Relaxed structures: Pna21 ZnSiN2(120) on Pmc21 ScAlN2(100) [wurtzite (11-20)]

1 cell of ZnSiN2(120) on 2 of ScAlN2(100), with [001] along [001]; the film is strained by −1.7% and −2.9% in the plane and +1.6% along its normal. The learned potential PET-MAD placed the film on the substrate, for up to three pairs of terminations. DFT then relaxed up to 6 Å on each side of the interface, with the rest of the substrate held and the rest of the film rigid, and the same atoms of each slab alone.

The interface (24 Al, 104 N, 24 Sc, 28 Si and 28 Zn atoms), relaxed in r2SCAN+rVV10:
208
Lattice="4.9339 0 0 0 11.8311 0 0 0 51.2" pbc="T T F"
N 1.918 2.082 6.628
N 4.385 3.836 6.628
N 1.918 7.997 6.628
N 4.385 9.751 6.628
Al 0.166 2.229 6.937
Al 2.633 3.689 6.937
Al 0.166 8.144 6.937
Al 2.633 9.604 6.937
Sc 2.455 1.004 8.245
Sc 4.923 4.914 8.246
Sc 2.455 6.919 8.245
Sc 4.923 10.83 8.246
N 4.599 1.103 8.332
N 2.132 4.816 8.331
N 4.599 7.018 8.332
N 2.132 10.731 8.331
N 1.971 2.114 9.934
N 4.437 3.802 9.934
N 1.971 8.029 9.934
N 4.437 9.717 9.934
Al 0.088 2.025 9.986
Al 2.554 3.891 9.985
Al 0.088 7.941 9.986
Al 2.554 9.806 9.985
Sc 2.464 1.038 11.613
N 4.626 1.085 11.613
N 2.159 4.83 11.613
Sc 4.931 4.878 11.613
Sc 2.464 6.953 11.613
N 4.626 7.001 11.613
N 2.159 10.746 11.613
Sc 4.931 10.793 11.613
Al 0.092 2.013 13.274
N 1.97 2.132 13.274
N 4.437 3.784 13.274
Al 2.559 3.903 13.274
Al 0.092 7.928 13.274
N 1.97 8.047 13.274
N 4.437 9.7 13.274
Al 2.559 9.818 13.274
Sc 2.464 1.038 14.935
N 4.626 1.085 14.935
N 2.159 4.83 14.935
Sc 4.931 4.878 14.935
Sc 2.464 6.953 14.935
N 4.626 7.001 14.935
N 2.159 10.746 14.935
Sc 4.931 10.793 14.935
Al 0.092 2.013 16.596
N 1.97 2.132 16.596
N 4.437 3.784 16.596
Al 2.559 3.903 16.596
Al 0.092 7.928 16.596
N 1.97 8.047 16.596
N 4.437 9.7 16.596
Al 2.559 9.818 16.596
Sc 2.464 1.038 18.257
N 4.626 1.085 18.257
N 2.159 4.83 18.257
Sc 4.931 4.878 18.257
Sc 2.464 6.953 18.257
N 4.626 7.001 18.257
N 2.159 10.746 18.257
Sc 4.931 10.793 18.257
Al 0.092 2.013 19.918
N 1.97 2.132 19.918
N 4.437 3.784 19.918
Al 2.559 3.903 19.918
Al 0.092 7.928 19.918
N 1.97 8.047 19.918
N 4.437 9.7 19.918
Al 2.559 9.818 19.918
N 2.143 4.966 21.373
N 2.131 10.867 21.404
Sc 4.933 4.988 21.508
Sc 4.92 10.902 21.512
N 4.597 1.185 21.648
Sc 2.402 1.141 21.694
Sc 2.399 7.042 21.717
N 4.599 7.112 21.692
Al 2.548 4.179 23.038
Al 2.523 10.106 23.086
Al 0.035 2.23 23.243
N 4.393 4.012 23.243
Al 0.043 8.172 23.248
N 1.896 2.473 23.268
N 1.898 8.378 23.316
N 4.374 9.915 23.26
N 2.005 5.587 24.114
N 1.985 11.395 24.264
Sc 0.238 5.109 24.764
Sc 0.114 11.14 24.756
N 4.487 1.336 24.892
Sc 2.369 1.383 24.956
Sc 2.328 7.325 24.963
N 4.518 7.263 25.129
N 1.322 4.398 26.768
Si 4.737 7.398 26.836
Zn 4.722 1.484 26.861
N 1.744 1.27 27.033
N 1.493 7.543 27.085
N 1.697 10.308 27.316
Si 4.808 4.433 27.517
Zn 4.747 10.297 27.513
N 4.117 5.945 27.708
N 3.922 8.61 27.815
Zn 2.145 2.928 27.897
Zn 2.151 5.866 27.901
Si 2.196 8.814 27.964
Si 2.179 11.818 28.009
N 3.908 0.011 28.242
N 4.111 3.072 28.169
N 1.443 0.064 29.608
N 1.746 8.715 29.675
Si 4.666 0.081 29.796
Si 4.636 3.002 29.833
Zn 4.633 5.979 29.796
Zn 4.662 8.863 29.783
N 1.416 3.182 29.857
N 1.698 5.927 29.962
N 4.157 1.539 30.568
Zn 2.159 1.521 30.737
N 3.896 4.316 30.663
Si 2.167 4.447 30.735
Si 2.174 7.413 30.721
Zn 2.18 10.406 30.712
N 4.191 10.565 30.799
N 3.894 7.41 30.941
N 1.431 7.544 32.285
N 1.721 4.371 32.424
Zn 4.645 1.605 32.491
Zn 4.646 4.541 32.513
Si 4.649 7.539 32.494
Si 4.654 10.508 32.486
N 1.441 10.647 32.579
N 1.709 1.569 32.719
N 4.176 9.027 33.234
Zn 2.179 6.057 33.441
N 3.91 11.78 33.374
Si 2.188 0.087 33.467
Si 2.183 3.057 33.46
N 4.186 6.226 33.531
Zn 2.177 8.992 33.463
N 3.898 3.05 33.669
N 1.431 3.184 35.008
N 1.721 0.01 35.147
Zn 4.646 0.18 35.236
Si 4.649 3.178 35.217
Si 4.654 6.147 35.209
Zn 4.645 9.075 35.214
N 1.441 6.287 35.302
N 1.709 9.039 35.442
N 4.176 4.667 35.957
N 3.91 7.42 36.097
Zn 2.179 1.696 36.164
Zn 2.177 4.631 36.186
Si 2.188 7.557 36.19
Si 2.183 10.528 36.183
N 4.186 1.865 36.254
N 3.898 10.521 36.392
N 1.431 10.654 37.731
Si 4.654 1.786 37.932
Zn 4.645 4.715 37.937
N 1.721 7.48 37.869
Si 4.649 10.649 37.94
N 1.441 1.926 38.025
Zn 4.646 7.65 37.958
N 1.709 4.678 38.165
N 4.176 0.306 38.68
N 3.91 3.059 38.82
Zn 2.177 0.271 38.909
Si 2.188 3.197 38.913
Si 2.183 6.167 38.906
Zn 2.179 9.167 38.887
N 4.186 9.335 38.977
N 3.898 6.16 39.115
N 1.433 6.292 40.461
N 1.707 3.124 40.587
Zn 4.624 0.359 40.686
Zn 4.638 3.287 40.684
Si 4.644 6.298 40.67
Si 4.637 9.284 40.669
N 1.432 9.421 40.734
N 1.691 0.335 40.865
N 4.186 7.786 41.422
Zn 2.206 4.785 41.54
Zn 2.201 7.785 41.503
Si 2.194 1.808 41.61
N 3.902 10.537 41.553
Si 2.196 10.701 41.599
N 4.202 4.988 41.703
N 3.901 1.831 41.814
N 1.423 1.918 43.165
N 1.694 10.603 43.29
Si 4.627 1.906 43.433
Si 4.635 4.868 43.415
N 1.432 5.03 43.522
Zn 4.658 7.875 43.509
N 1.676 7.833 43.621
Zn 4.7 10.834 43.703
Si 2.332 6.343 43.984
Si 2.455 9.294 44.028
Zn 2.3 3.36 44.118
N 4.19 3.418 44.116
Zn 2.346 0.459 44.197
N 3.927 6.183 44.237
N 4.187 0.666 44.462
N 3.949 9.288 44.625

The strained slab of Pna21 ZnSiN2(120) alone (56 N, 28 Si and 28 Zn atoms), relaxed in r2SCAN+rVV10:
112
Lattice="4.9339 0 0 0 11.8311 0 0 0 32" pbc="T T F"
N 1.496 4.467 7.068
N 1.735 1.26 7.224
Zn 4.819 1.466 7.498
N 1.472 7.573 7.454
N 1.734 10.333 7.579
Zn 4.776 10.394 7.575
Si 4.933 4.462 7.662
Si 4.813 7.415 7.71
Zn 2.245 2.922 7.984
N 4.153 5.924 8.064
Si 2.176 0.017 8.248
Zn 2.202 5.882 8.184
N 3.914 8.722 8.19
Si 2.182 8.884 8.277
N 4.177 3.151 8.403
N 3.902 0.005 8.532
N 1.447 0.094 9.875
N 1.75 8.768 9.991
Si 4.675 0.114 10.085
Si 4.673 3.054 10.098
N 1.441 3.221 10.146
Zn 4.678 5.972 10.197
Zn 4.69 8.97 10.154
N 1.728 5.973 10.274
N 4.172 1.587 10.831
Zn 2.169 1.567 11.006
N 3.909 4.337 10.96
Si 2.181 4.473 11.027
Si 2.19 7.459 11.026
Zn 2.185 10.472 11.011
N 4.189 10.629 11.111
N 3.912 7.464 11.239
N 1.444 7.594 12.585
N 1.734 4.421 12.723
Zn 4.658 1.655 12.791
Zn 4.659 4.591 12.812
Si 4.663 7.589 12.794
Si 4.667 10.558 12.786
N 1.455 10.697 12.879
N 1.722 1.619 13.019
N 4.189 9.078 13.534
N 3.923 -0.001 13.674
Zn 2.192 6.107 13.741
Si 2.201 0.137 13.767
Si 2.196 3.107 13.76
N 4.199 6.276 13.831
Zn 2.19 9.042 13.763
N 3.911 3.101 13.969
N 1.444 3.234 15.308
N 1.734 0.06 15.446
Zn 4.659 0.23 15.535
Si 4.663 3.228 15.517
Si 4.667 6.197 15.509
Zn 4.658 9.126 15.514
N 1.455 6.337 15.602
N 1.722 9.089 15.742
N 4.189 4.717 16.257
N 3.923 7.47 16.397
Zn 2.192 1.746 16.464
Zn 2.19 4.681 16.486
Si 2.201 7.608 16.49
Si 2.196 10.578 16.483
N 4.199 1.915 16.554
N 3.911 10.571 16.692
N 1.444 10.704 18.031
Si 4.667 1.837 18.232
Zn 4.658 4.765 18.236
N 1.734 7.53 18.169
Si 4.663 10.699 18.24
N 1.455 1.976 18.325
Zn 4.659 7.7 18.258
N 1.722 4.728 18.465
N 4.189 0.356 18.98
N 3.923 3.109 19.12
Zn 2.19 0.321 19.209
Si 2.201 3.247 19.213
Si 2.196 6.217 19.206
Zn 2.192 9.217 19.187
N 4.199 9.385 19.277
N 3.911 6.21 19.415
N 1.446 6.342 20.761
N 1.72 3.174 20.887
Zn 4.637 0.409 20.986
Zn 4.651 3.337 20.984
Si 4.657 6.349 20.97
Si 4.651 9.334 20.969
N 1.446 9.472 21.034
N 1.705 0.385 21.165
N 4.199 7.836 21.722
Zn 2.219 4.835 21.84
Zn 2.214 7.835 21.803
Si 2.207 1.858 21.91
N 3.915 10.588 21.853
Si 2.209 10.751 21.898
N 4.215 5.038 22.003
N 3.914 1.881 22.114
N 1.437 1.968 23.465
N 1.707 10.653 23.59
Si 4.64 1.956 23.733
Si 4.648 4.918 23.715
N 1.445 5.08 23.822
Zn 4.671 7.925 23.809
N 1.689 7.883 23.921
Zn 4.713 10.884 24.003
Si 2.345 6.393 24.284
Si 2.469 9.344 24.328
Zn 2.313 3.41 24.418
N 4.204 3.468 24.416
Zn 2.359 0.509 24.497
N 3.94 6.233 24.537
N 4.201 0.716 24.762
N 3.963 9.338 24.925

The interface (24 Al, 104 N, 24 Sc, 28 Si and 28 Zn atoms), relaxed in r2SCAN+rVV10:
208
Lattice="4.9339 0 0 0 11.8311 0 0 0 51.2" pbc="T T F"
Sc 2.434 1.011 6.723
Sc 4.901 4.91 6.724
Sc 2.434 6.927 6.723
Sc 4.901 10.825 6.724
N 4.542 0.983 6.858
N 2.078 4.938 6.859
N 4.542 6.899 6.858
N 2.078 10.853 6.859
Al 0.052 1.985 8.403
N 1.951 2.125 8.36
N 4.422 3.794 8.361
Al 2.521 3.933 8.402
Al 0.052 7.901 8.403
N 1.951 8.04 8.36
N 4.422 9.71 8.361
Al 2.521 9.849 8.402
Sc 2.454 1.039 10.063
N 4.621 1.086 10.089
N 2.154 4.832 10.09
Sc 4.924 4.878 10.065
Sc 2.454 6.955 10.063
N 4.621 7.002 10.089
N 2.154 10.748 10.09
Sc 4.924 10.793 10.065
Al 0.092 2.013 11.727
N 1.97 2.132 11.727
N 4.437 3.784 11.727
Al 2.559 3.903 11.727
Al 0.092 7.928 11.727
N 1.97 8.047 11.727
N 4.437 9.7 11.727
Al 2.559 9.818 11.727
Sc 2.464 1.038 13.388
N 4.626 1.085 13.388
N 2.159 4.83 13.388
Sc 4.931 4.878 13.388
Sc 2.464 6.953 13.388
N 4.626 7.001 13.388
N 2.159 10.746 13.388
Sc 4.931 10.793 13.388
Al 0.092 2.013 15.049
N 1.97 2.132 15.049
N 4.437 3.784 15.049
Al 2.559 3.903 15.049
Al 0.092 7.928 15.049
N 1.97 8.047 15.049
N 4.437 9.7 15.049
Al 2.559 9.818 15.049
Sc 2.464 1.038 16.71
N 4.626 1.085 16.71
N 2.159 4.83 16.71
Sc 4.931 4.878 16.71
Sc 2.464 6.953 16.71
N 4.626 7.001 16.71
N 2.159 10.746 16.71
Sc 4.931 10.793 16.71
Al 0.092 2.013 18.371
N 1.97 2.132 18.371
N 4.437 3.784 18.371
Al 2.559 3.903 18.371
Al 0.092 7.928 18.371
N 1.97 8.047 18.371
N 4.437 9.7 18.371
Al 2.559 9.818 18.371
Sc 2.464 1.038 20.032
N 4.626 1.085 20.032
N 2.159 4.83 20.032
Sc 4.931 4.878 20.032
Sc 2.464 6.953 20.032
N 4.626 7.001 20.032
N 2.159 10.746 20.032
Sc 4.931 10.793 20.032
Al 0.089 2.045 21.606
N 1.962 2.155 21.63
N 4.444 3.826 21.748
Al 2.546 3.925 21.721
Al 0.109 7.945 21.662
N 1.992 8.015 21.719
N 4.445 9.723 21.723
Al 2.558 9.786 21.695
N 4.573 1 23.171
Sc 2.419 0.948 23.257
N 4.644 7.085 23.308
N 2.14 4.898 23.38
Sc 4.9 4.951 23.431
Sc 2.484 6.957 23.435
N 2.103 10.609 23.409
Sc 4.897 10.775 23.427
Al 0.129 2.183 24.506
N 1.877 2.112 24.673
Al 0.119 7.938 24.931
Al 2.469 3.789 25.001
N 4.353 3.761 25.004
Al 2.494 9.804 25.061
N 2.009 7.964 25.245
N 4.434 9.787 25.216
N 2.36 7.438 26.646
N 2.16 4.158 26.826
Zn 4.228 4.309 26.941
Si 4.198 10.17 26.928
N 2.456 10.425 26.873
Si 4.101 7.298 26.958
Zn 4.102 1.371 27.243
N 2.226 1.36 27.291
Zn 1.643 5.838 27.702
N 0.005 11.514 27.683
N 4.6 8.769 27.811
Si 1.728 11.695 27.828
Si 1.731 2.872 27.885
Zn 1.67 8.768 27.948
N 4.562 5.983 27.973
N 0.009 2.856 28.146
N 2.442 2.996 29.478
N 2.149 11.559 29.536
Si 4.107 5.92 29.649
Si 4.151 2.977 29.682
N 2.384 6.083 29.676
Zn 4.123 8.838 29.73
Zn 4.157 11.769 29.659
N 2.133 8.809 29.894
N 4.619 4.459 30.417
N 4.865 7.179 30.549
Zn 1.703 1.466 30.561
Zn 1.683 4.435 30.61
Si 1.652 7.317 30.619
Si 1.672 10.299 30.616
N 4.617 1.63 30.681
N 4.892 10.316 30.826
N 2.422 10.436 32.162
N 2.132 7.263 32.301
Si 4.133 1.569 32.364
Zn 4.142 4.497 32.368
Zn 4.141 7.433 32.39
Si 4.138 10.431 32.371
N 2.412 1.708 32.457
N 2.144 4.461 32.597
N 4.611 0.088 33.112
Zn 1.677 0.053 33.341
N 4.877 2.841 33.252
Si 1.665 2.979 33.345
Si 1.67 5.949 33.338
Zn 1.675 8.949 33.318
N 4.601 9.118 33.409
N 4.889 5.943 33.546
N 2.422 6.076 34.885
N 2.132 2.902 35.024
Zn 4.142 0.136 35.091
Zn 4.141 3.072 35.113
Si 4.138 6.07 35.094
Si 4.133 9.039 35.087
N 2.412 9.179 35.18
N 2.144 0.1 35.32
N 4.611 7.559 35.835
Zn 1.675 4.588 36.041
N 4.877 10.312 35.975
Si 1.67 1.589 36.061
N 4.601 4.757 36.132
Zn 1.677 7.524 36.064
Si 1.665 10.45 36.068
N 4.889 1.582 36.269
N 2.422 1.715 37.608
N 2.132 10.372 37.747
Si 4.138 1.71 37.817
Si 4.133 4.679 37.81
Zn 4.142 7.607 37.814
Zn 4.141 10.542 37.836
N 2.412 4.818 37.903
N 2.144 7.57 38.043
N 4.611 3.198 38.558
N 4.877 5.951 38.697
Zn 1.675 0.228 38.764
Zn 1.677 3.163 38.787
Si 1.665 6.089 38.791
Si 1.67 9.059 38.784
N 4.601 0.396 38.855
N 4.889 9.052 38.992
N 2.42 9.184 40.339
Si 4.15 0.345 40.547
N 2.146 6.016 40.465
Si 4.143 9.191 40.548
N 2.421 0.482 40.612
Zn 4.163 3.251 40.564
Zn 4.149 6.179 40.561
N 2.162 3.227 40.743
N 4.601 10.678 41.299
N 4.885 1.598 41.431
Zn 1.647 7.677 41.418
Zn 1.653 10.677 41.381
Si 1.657 1.762 41.476
Si 1.659 4.7 41.488
N 4.585 7.88 41.58
N 4.886 4.723 41.692
N 2.43 4.81 43.042
N 2.159 1.664 43.168
Si 4.16 4.798 43.31
Si 4.153 7.76 43.292
N 2.421 7.922 43.4
Zn 4.129 10.767 43.387
N 2.177 10.725 43.498
Zn 4.087 1.895 43.581
Si 1.398 0.355 43.905
Si 1.521 9.235 43.861
Zn 1.553 6.252 43.995
N 4.597 6.31 43.994
Zn 1.508 3.351 44.075
N 4.86 9.075 44.114
N 4.6 3.558 44.339
N 4.838 0.349 44.503
